Relaxed structures from a DFT study of Mg on Al's site at the threading mixed (a+c) dislocation in AlN (P63mc)

They can include metastable forms and reference structures, such as a clean host or a free molecule. Learned potentials proposed many of the starting structures, and made any amorphous part.

The defect in the dipole's cell (Al335MgN336, charge +1), relaxed in r2SCAN:
672
Lattice="18.421 -18.8895 1.8583 18.7425 18.8895 -2.6399 0 0 9.9566" pbc="T T T"
N 16.709 11.749 -1.463
N 22.894 11.657 -1.544
Al 27.499 7.231 -1.386
N 19.831 11.701 -1.422
Al 25.942 9.853 -1.262
N 21.556 14.377 -1.278
N 15.313 14.517 -1.32
N 18.47 14.424 -1.236
Al 24.437 7.212 -1.069
Al 13.504 9.939 -1.149
Al 26.071 4.59 -1.023
Al 15.114 7.203 -0.997
Al 22.876 9.874 -0.996
Al 24.463 12.52 -1.018
N 20.381 17.1 -0.973
N 17.294 17.163 -0.958
Al 18.261 7.216 -0.883
Al 21.368 7.204 -0.907
Al 16.657 9.922 -0.937
Al 19.788 9.897 -0.888
Al 15.148 12.66 -0.916
Al 31.377 1.283 -0.754
Al 27.873 2.03 -0.768
Al 16.835 4.515 -0.798
Al 19.958 4.52 -0.768
Al 23.036 4.524 -0.838
Al 18.303 12.602 -0.787
Al 21.407 12.57 -0.82
Al 24.831 1.856 -0.674
Al 34.489 0.985 -0.649
Al 18.677 1.819 -0.581
Al 21.76 1.821 -0.604
Al 16.962 15.336 -0.585
Al 20.072 15.284 -0.571
Al 26.641 -0.791 -0.408
N 31.889 4.656 -0.284
Al 18.901 18.009 -0.269
Al 9.438 0.452 -0.075
Al 33.445 3.713 -0.099
Al 28.587 -3.394 0.032
N 7.095 4.413 -0.016
Al 6.549 0.776 0.053
Al 3.492 0.864 0.061
N 30.459 -4.178 0.184
Al 13.178 -3.683 0.234
N 8.838 7.097 0.302
Al 5.431 3.535 0.386
N 29.087 4.55 0.426
N 10.376 4.268 0.48
N 27.47 7.219 0.493
N 10.41 9.912 0.456
Al 30.378 -6.151 0.568
N 8.718 -4.67 0.634
Al 8.621 3.432 0.6
N 25.909 9.868 0.623
Al 11.769 -6.373 0.712
Al 30.677 3.611 0.717
Al 7.197 6.205 0.699
N 11.969 7.115 0.655
N 7.175 -7.281 0.796
N 24.427 7.206 0.818
N 13.527 9.941 0.769
N 32.632 -1.553 0.919
N 26.076 4.554 0.857
Al 29.053 6.366 0.914
N 15.13 7.191 0.915
N 22.856 9.886 0.896
N 24.416 12.554 0.87
Al 10.261 -9.021 0.987
Al 10.273 -3.876 1.001
N 13.68 4.41 0.964
Al 10.366 6.122 1.043
N 18.272 7.21 1.021
N 21.371 7.201 0.989
Al 27.484 8.993 1.05
N 16.667 9.929 0.971
N 19.782 9.906 1.011
N 15.16 12.679 0.993
Al 32.228 -3.399 1.115
N 31.298 1.631 1.144
N 27.911 1.94 1.12
N 16.857 4.494 1.11
N 19.978 4.506 1.132
N 23.052 4.508 1.055
N 18.288 12.623 1.116
N 21.375 12.596 1.077
Al 8.746 -6.416 1.207
N 5.82 -4.579 1.167
N 24.862 1.826 1.226
Al 11.942 8.968 1.2
N 29.571 -0.535 1.317
N 34.459 1.048 1.263
N 12.5 1.609 1.327
N 15.606 1.761 1.312
N 18.702 1.801 1.321
N 21.788 1.803 1.296
Al 25.993 6.345 1.329
N 20.019 15.321 1.329
N 16.917 15.363 1.319
Al 27.633 3.731 1.424
Al 13.559 6.256 1.42
Al 24.413 8.984 1.379
Al 13.535 11.765 1.376
N 7.79 -1.972 1.496
N 20.525 -0.907 1.526
N 23.607 -0.899 1.506
N 26.668 -0.836 1.487
Al 12.162 3.437 1.54
Al 15.082 9.018 1.466
Al 22.912 11.651 1.544
N 4.72 -1.838 1.604
N 11.315 -1.337 1.629
N 14.351 -0.998 1.632
N 17.439 -0.919 1.565
Al 34.265 -0.792 1.619
Al 24.616 3.636 1.649
Al 16.717 6.313 1.6
Al 19.841 6.313 1.637
Al 22.931 6.308 1.551
Al 18.224 9.014 1.587
Al 21.334 8.99 1.559
Al 16.697 11.726 1.609
N 18.849 18.051 1.628
N 22.322 -14.389 1.709
N 19.21 -14.338 1.724
Al 7.383 -3.752 1.728
N 19.245 -3.614 1.749
N 22.344 -3.618 1.723
Al 15.323 3.581 1.717
Al 19.831 11.687 1.657
Al 15.279 14.46 1.716
N 25.478 -3.594 1.774
Al 31.311 -0.549 1.751
N 9.411 0.483 1.788
Al 18.451 3.614 1.775
Al 21.549 3.613 1.753
N 33.381 3.809 1.786
Al 18.45 14.392 1.833
Al 21.544 14.355 1.804
Al 18.837 -17.982 1.945
N 16.165 -14.265 1.879
N 20.934 -11.686 1.869
N 24.081 -11.737 1.928
N 22.551 -9.02 1.929
N 20.941 -6.317 1.869
N 24.067 -6.323 1.903
N 16.175 -3.635 1.861
N 28.67 -3.476 1.939
N 6.555 0.815 1.942
Al 23.361 0.917 1.933
Al 26.442 0.991 1.877
Al 29.492 1.294 1.88
N 17.84 -11.642 1.971
N 19.433 -8.99 1.955
N 17.845 -6.308 1.958
Al 4.393 -3.647 1.982
Al 14.127 0.832 2.008
N 3.504 0.894 1.96
Al 17.195 0.897 1.988
Al 20.277 0.906 1.971
Al 33.028 2.033 2.023
N 16.345 -8.98 2.131
N 25.696 -9.029 2.051
N 27.219 -6.27 2.076
N 13.152 -3.761 2.101
Al 17.283 17.117 2.117
Al 20.361 17.07 2.103
Al 20.735 -15.298 2.211
N 14.77 -11.611 2.249
N 14.78 -6.343 2.185
Al 19.016 -1.803 2.203
Al 22.098 -1.802 2.174
Al 25.186 -1.769 2.177
Al 28.284 -1.626 2.159
Al 11.171 0.521 2.174
Al 17.675 -15.257 2.29
Al 15.946 -1.825 2.28
Al 9.481 -1.483 2.33
Al 6.339 -1.021 2.278
Al 3.239 -0.928 2.336
N 5.45 3.569 2.293
Al 19.379 -12.579 2.448
Al 22.477 -12.618 2.422
Al 17.741 -4.505 2.449
Al 20.813 -4.507 2.369
Al 23.928 -4.502 2.384
Al 12.897 -1.971 2.393
Al 20.986 -9.902 2.508
N 13.269 -8.978 2.454
Al 19.407 -7.198 2.52
Al 22.507 -7.213 2.487
N 30.418 -6.148 2.487
Al 27.098 -4.437 2.508
N 8.633 3.435 2.49
N 30.374 3.879 2.492
Al 16.327 -12.528 2.64
Al 17.906 -9.874 2.617
Al 24.106 -9.932 2.551
Al 25.646 -7.201 2.59
N 11.717 -6.348 2.591
Al 8.189 1.592 2.647
N 7.223 6.222 2.608
N 11.735 -11.61 2.684
Al 27.248 -9.952 2.748
Al 16.347 -7.2 2.691
Al 14.719 -4.551 2.652
Al 5.107 1.74 2.654
Al 2.024 1.8 2.658
N 10.145 -3.667 2.772
Al 32.002 4.705 2.804
N 28.963 6.377 2.795
Al 14.845 -9.852 2.881
N 10.212 -9.004 2.867
Al 28.798 -7.135 2.862
N 27.428 8.982 2.935
Al 13.302 -12.495 3.04
Al 13.299 -7.208 3.013
N 32.181 -3.418 3.008
Al 7.099 4.372 3.046
N 10.42 6.123 2.966
N 8.691 -6.368 3.085
Al 11.704 -4.557 3.105
Al 30.497 -4.349 3.134
N 11.976 8.959 3.118
N 25.937 6.315 3.217
Al 11.795 -9.858 3.276
N 27.526 3.683 3.286
N 13.588 6.242 3.33
N 24.375 8.968 3.268
N 13.559 11.784 3.282
N 12.144 3.447 3.433
N 22.893 6.283 3.445
Al 8.807 7.082 3.363
N 15.1 9.018 3.375
N 22.895 11.657 3.434
Al 10.265 -7.251 3.455
N 34.218 -0.767 3.507
N 24.554 3.595 3.541
Al 29.037 4.678 3.526
N 16.715 6.3 3.505
N 19.818 6.296 3.538
N 18.222 9.014 3.491
N 21.316 8.984 3.455
Al 10.374 9.896 3.524
N 16.708 11.75 3.517
N 7.282 -3.669 3.594
N 31.3 -0.513 3.602
N 15.302 3.561 3.623
Al 10.423 4.295 3.566
Al 27.484 7.252 3.595
N 19.832 11.7 3.556
N 15.322 14.521 3.642
N 18.42 3.588 3.679
N 21.505 3.581 3.652
Al 11.951 7.123 3.717
Al 25.938 9.859 3.717
N 18.476 14.422 3.738
N 21.558 14.377 3.699
N 18.837 -17.948 3.847
Al 8.837 -4.628 3.752
N 23.323 0.88 3.834
N 26.428 0.959 3.776
N 29.541 1.357 3.769
Al 13.505 9.936 3.839
Al 7.224 -7.264 3.892
N 4.325 -3.603 3.873
N 14.1 0.798 3.903
N 17.162 0.864 3.887
N 20.238 0.873 3.871
N 33.005 2.048 3.895
Al 24.433 7.213 3.909
N 28.246 -1.68 4.042
Al 32.629 -1.668 3.982
N 11.152 0.551 4.049
Al 13.657 4.451 4.025
Al 26.056 4.586 3.958
Al 15.114 7.202 3.982
Al 16.656 9.922 4.042
Al 22.875 9.874 3.982
Al 24.462 12.522 3.961
N 20.383 17.099 4.005
N 17.298 17.16 4.021
N 20.744 -15.272 4.114
N 18.975 -1.836 4.102
N 22.06 -1.834 4.074
N 25.154 -1.801 4.076
Al 23.031 4.524 4.141
Al 18.26 7.216 4.096
Al 21.367 7.204 4.072
Al 19.787 9.896 4.09
Al 15.14 12.658 4.063
N 17.661 -15.225 4.186
N 15.905 -1.864 4.176
N 9.424 -1.382 4.232
N 6.28 -0.967 4.18
N 3.181 -0.881 4.235
Al 27.879 2.045 4.215
Al 16.835 4.515 4.18
Al 19.956 4.52 4.21
Al 18.304 12.601 4.192
Al 21.407 12.57 4.158
N 19.373 -12.562 4.345
N 22.486 -12.597 4.324
Al 5.835 -4.601 4.264
N 17.697 -4.534 4.343
N 20.78 -4.53 4.269
N 23.905 -4.523 4.288
N 12.878 -2.025 4.272
Al 34.483 0.98 4.324
Al 31.404 1.241 4.319
Al 24.833 1.855 4.305
N 20.978 -9.896 4.407
N 19.381 -7.208 4.416
N 22.496 -7.221 4.39
N 27.081 -4.454 4.41
Al 29.565 -0.492 4.437
Al 12.501 1.675 4.397
Al 15.588 1.792 4.387
Al 18.677 1.819 4.398
Al 21.761 1.821 4.374
Al 16.984 15.336 4.401
Al 20.076 15.283 4.407
N 16.305 -12.505 4.527
N 17.882 -9.869 4.509
N 24.115 -9.927 4.459
N 25.652 -7.212 4.501
N 14.657 -4.587 4.536
N 8.136 1.655 4.538
Al 17.363 -17.033 4.572
N 16.305 -7.211 4.58
Al 7.738 -2.046 4.595
Al 17.42 -0.895 4.643
Al 20.498 -0.89 4.604
Al 23.575 -0.879 4.585
Al 26.639 -0.799 4.566
N 1.975 1.841 4.557
N 5.063 1.787 4.553
N 27.271 -9.964 4.663
Al 4.692 -1.871 4.681
Al 11.287 -1.214 4.723
Al 14.337 -0.954 4.708
N 31.864 4.659 4.664
Al 18.905 18.011 4.709
Al 19.248 -14.371 4.807
Al 22.345 -14.418 4.783
N 14.808 -9.847 4.767
N 28.818 -7.16 4.771
Al 19.228 -3.596 4.828
Al 22.315 -3.602 4.797
Al 25.432 -3.571 4.843
N 13.26 -12.449 4.919
Al 20.951 -11.699 4.948
N 13.241 -7.232 4.897
Al 20.932 -6.305 4.947
Al 16.173 -3.607 4.947
Al 9.438 0.452 4.903
Al 33.42 3.703 4.875
Al 16.225 -14.296 4.979
Al 24.076 -11.751 4.997
Al 19.446 -8.987 5.037
Al 22.545 -9.019 5.004
Al 17.851 -6.292 5.042
Al 24.044 -6.31 4.977
N 11.619 -4.634 4.973
N 30.308 -4.332 4.987
Al 28.587 -3.472 5.049
Al 6.548 0.775 5.031
Al 3.49 0.864 5.039
N 7.093 4.411 4.961
Al 17.88 -11.653 5.057
Al 25.675 -9.032 5.118
Al 27.184 -6.256 5.147
N 11.743 -9.867 5.157
Al 16.379 -8.968 5.22
Al 13.178 -3.682 5.212
Al 14.843 -11.602 5.344
N 10.206 -7.277 5.335
Al 14.802 -6.317 5.279
N 8.834 7.093 5.281
Al 5.429 3.534 5.364
N 29.001 4.646 5.365
N 10.396 9.895 5.44
Al 13.317 -8.975 5.548
Al 30.345 -6.182 5.544
N 10.376 4.267 5.459
N 27.451 7.247 5.476
N 8.719 -4.667 5.613
Al 8.62 3.431 5.578
N 11.968 7.112 5.634
N 25.903 9.878 5.602
Al 11.768 -6.369 5.69
Al 7.195 6.203 5.678
Al 11.789 -11.598 5.787
N 7.174 -7.278 5.773
Al 30.574 3.866 5.751
N 26.063 4.562 5.84
N 24.419 7.211 5.795
N 13.533 9.932 5.754
N 24.413 12.558 5.848
N 32.633 -1.553 5.892
N 13.68 4.409 5.943
Al 29.03 6.414 5.909
N 15.132 7.189 5.894
N 16.667 9.929 5.949
N 22.853 9.888 5.874
Al 10.257 -9.012 5.964
Al 10.273 -3.871 5.979
N 23.046 4.511 6.034
Al 10.365 6.12 6.021
N 18.271 7.21 6
N 21.368 7.202 5.967
Al 27.476 9.012 6.035
N 19.781 9.906 5.989
N 15.154 12.687 5.971
N 5.821 -4.578 6.145
N 27.927 1.975 6.099
N 16.857 4.494 6.088
N 19.976 4.507 6.11
N 18.288 12.623 6.094
N 21.374 12.597 6.055
Al 8.744 -6.412 6.184
Al 32.366 -3.356 6.216
N 34.49 1.046 6.228
N 31.41 1.398 6.203
N 24.859 1.835 6.202
Al 11.941 8.968 6.175
N 29.543 -0.524 6.305
N 12.5 1.608 6.305
N 15.606 1.761 6.29
N 18.701 1.801 6.3
N 21.786 1.805 6.274
Al 25.983 6.354 6.308
Al 13.503 11.779 6.336
N 20.025 15.321 6.307
N 16.937 15.363 6.302
Al 27.632 3.766 6.41
Al 13.559 6.255 6.398
Al 15.081 9.017 6.443
Al 24.409 8.988 6.358
N 17.315 -16.996 6.466
N 7.79 -1.97 6.475
N 17.437 -0.919 6.543
N 20.52 -0.907 6.504
N 23.594 -0.896 6.484
N 26.636 -0.808 6.457
Al 12.162 3.437 6.518
Al 22.927 6.31 6.53
Al 21.333 8.991 6.537
Al 22.911 11.653 6.523
N 4.721 -1.838 6.582
N 11.314 -1.337 6.607
N 14.35 -0.998 6.611
Al 34.275 -0.782 6.595
Al 24.609 3.641 6.628
Al 16.717 6.313 6.578
Al 19.839 6.313 6.616
Al 18.223 9.014 6.565
Al 16.691 11.729 6.582
Al 19.83 11.687 6.635
N 18.856 18.052 6.606
N 22.32 -14.39 6.687
N 19.203 -14.34 6.702
Al 7.383 -3.751 6.707
N 19.24 -3.614 6.727
N 22.329 -3.618 6.701
N 25.429 -3.589 6.749
Al 31.306 -0.504 6.728
Al 15.322 3.581 6.695
Al 21.546 3.613 6.732
N 33.392 3.791 6.744
Al 15.298 14.463 6.728
N 20.932 -11.688 6.847
N 20.938 -6.318 6.848
N 16.173 -3.635 6.84
N 9.411 0.484 6.766
Al 26.448 1.01 6.846
Al 18.45 3.613 6.754
Al 18.459 14.391 6.817
Al 21.547 14.354 6.784
Al 18.833 -17.981 6.923
N 16.151 -14.269 6.861
N 24.079 -11.738 6.906
N 17.837 -11.644 6.948
N 19.432 -8.992 6.934
N 22.549 -9.022 6.908
N 17.844 -6.309 6.937
N 24.06 -6.323 6.883
N 28.484 -3.399 6.891
N 6.556 0.815 6.92
N 3.506 0.894 6.938
Al 20.276 0.906 6.949
Al 23.361 0.92 6.91
Al 29.546 1.37 6.873
N 25.693 -9.031 7.03
Al 4.394 -3.647 6.96
Al 14.126 0.832 6.986
Al 17.195 0.897 6.966
Al 33.047 2.012 7.002
N 16.345 -8.981 7.11
N 27.207 -6.259 7.058
N 13.152 -3.761 7.079
Al 25.173 -1.762 7.149
Al 28.233 -1.604 7.127
Al 17.291 17.121 7.094
Al 20.365 17.07 7.082
Al 20.732 -15.299 7.189
N 14.77 -11.612 7.229
N 14.78 -6.343 7.163
Al 19.013 -1.803 7.182
Al 22.091 -1.801 7.152
Al 11.172 0.521 7.152
Al 17.666 -15.259 7.271
Al 20.805 -4.508 7.348
Al 15.944 -1.825 7.258
Al 9.48 -1.481 7.308
Al 6.34 -1.02 7.256
Al 3.24 -0.927 7.314
N 5.451 3.57 7.271
Al 19.377 -12.58 7.427
Al 22.475 -12.619 7.4
N 13.272 -8.975 7.432
N 30.394 -6.252 7.433
Al 17.738 -4.506 7.428
Al 23.908 -4.502 7.361
Al 12.896 -1.971 7.371
Al 20.985 -9.903 7.486
Al 24.105 -9.933 7.529
Al 19.405 -7.199 7.499
Al 22.504 -7.215 7.465
Al 27.051 -4.407 7.477
N 8.633 3.436 7.468
N 30.453 3.688 7.52
Al 16.326 -12.531 7.621
Al 17.905 -9.876 7.596
Al 25.644 -7.2 7.565
N 11.718 -6.347 7.569
Al 14.718 -4.551 7.631
Al 8.189 1.593 7.626
Al 5.108 1.741 7.633
Al 2.027 1.8 7.636
N 7.224 6.224 7.587
N 11.733 -11.6 7.665
Al 27.241 -9.958 7.728
Al 16.347 -7.201 7.67
N 10.21 -8.999 7.845
Al 28.801 -7.144 7.835
Mg 30.268 -4.231 7.807
N 10.146 -3.666 7.751
Al 31.99 4.611 7.811
N 28.978 6.343 7.79
Al 14.845 -9.852 7.862
N 10.42 6.125 7.944
N 27.433 8.972 7.918
Al 13.302 -12.484 8.026
Al 13.3 -7.207 7.992
Al 7.1 4.374 8.025
N 8.69 -6.366 8.064
Al 11.704 -4.556 8.083
N 32.263 -3.35 8.076
N 11.976 8.963 8.094
N 25.939 6.315 8.192
N 24.375 8.967 8.247
Al 11.795 -9.849 8.255
N 27.564 3.699 8.291
N 13.587 6.243 8.309
Al 8.809 7.086 8.342
N 13.555 11.798 8.266
Al 10.265 -7.247 8.434
N 12.144 3.448 8.411
N 22.895 6.283 8.425
N 15.1 9.02 8.355
N 21.316 8.984 8.433
N 34.238 -0.747 8.483
N 24.564 3.598 8.52
Al 10.423 4.296 8.544
Al 29.157 4.607 8.479
N 16.715 6.301 8.483
N 19.819 6.296 8.516
N 18.223 9.014 8.469
Al 10.383 9.909 8.499
N 7.282 -3.667 8.573
N 31.306 -0.507 8.598
N 15.302 3.561 8.602
N 21.508 3.582 8.631
Al 8.837 -4.626 8.73
N 26.417 0.962 8.749
N 18.421 3.588 8.658
Al 11.951 7.125 8.694
N 18.846 -17.947 8.824
N 20.238 0.873 8.85
N 23.322 0.882 8.812
N 29.501 1.311 8.753
Al 7.221 -7.258 8.872
N 4.326 -3.601 8.851
N 14.1 0.797 8.881
N 17.162 0.863 8.866
N 33.03 2.054 8.88
N 28.25 -1.667 9.043
Al 32.652 -1.637 8.964
N 11.153 0.551 9.027
Al 13.657 4.452 9.003
N 20.746 -15.271 9.092
N 18.976 -1.836 9.081
N 22.062 -1.833 9.054
N 25.161 -1.797 9.056
N 17.669 -15.226 9.165
Al 5.835 -4.599 9.243
N 20.783 -4.53 9.248
N 15.905 -1.865 9.154
N 9.424 -1.381 9.21
N 6.28 -0.966 9.158
N 3.183 -0.881 9.214
N 19.374 -12.561 9.323
N 22.486 -12.596 9.302
N 17.697 -4.535 9.322
N 23.914 -4.52 9.271
N 12.878 -2.026 9.25
N 20.979 -9.895 9.386
N 24.117 -9.925 9.437
N 19.381 -7.208 9.395
N 22.498 -7.22 9.369
N 27.113 -4.438 9.407
Al 29.58 -0.488 9.391
Al 12.501 1.675 9.375
Al 15.588 1.792 9.365
N 16.306 -12.51 9.505
N 17.881 -9.871 9.488
N 25.66 -7.205 9.48
N 14.657 -4.589 9.515
N 8.137 1.656 9.517
N 1.978 1.842 9.536
N 5.064 1.787 9.532
Al 17.372 -17.034 9.55
N 27.275 -9.955 9.646
N 16.303 -7.216 9.559
Al 7.738 -2.045 9.574
Al 17.42 -0.895 9.621
Al 20.5 -0.89 9.582
Al 23.578 -0.878 9.563
N 14.804 -9.862 9.747
Al 4.693 -1.87 9.66
Al 11.287 -1.215 9.702
Al 14.337 -0.954 9.687
Al 19.251 -14.37 9.785
Al 22.347 -14.417 9.761
N 28.841 -7.125 9.767
Al 19.229 -3.597 9.806
Al 22.319 -3.601 9.776
Al 25.44 -3.564 9.824
Al 16.223 -14.304 9.949
N 13.259 -12.508 9.903
Al 20.951 -11.698 9.926
N 13.241 -7.239 9.876
Al 20.933 -6.305 9.926
Al 16.173 -3.608 9.925
Al 17.878 -11.655 10.036
Al 24.077 -11.749 9.975
Al 19.445 -8.988 10.016
Al 22.546 -9.018 9.983
Al 17.85 -6.294 10.021
Al 24.048 -6.309 9.955
N 11.62 -4.637 9.951
N 11.746 -9.884 10.136
Al 25.676 -9.028 10.098
Al 27.192 -6.25 10.124
Al 16.375 -8.975 10.198
Al 14.833 -11.626 10.322
N 10.207 -7.284 10.313
Al 14.801 -6.32 10.258
Al 13.316 -8.983 10.528
Al 11.802 -11.621 10.765
N 17.323 -16.994 11.45
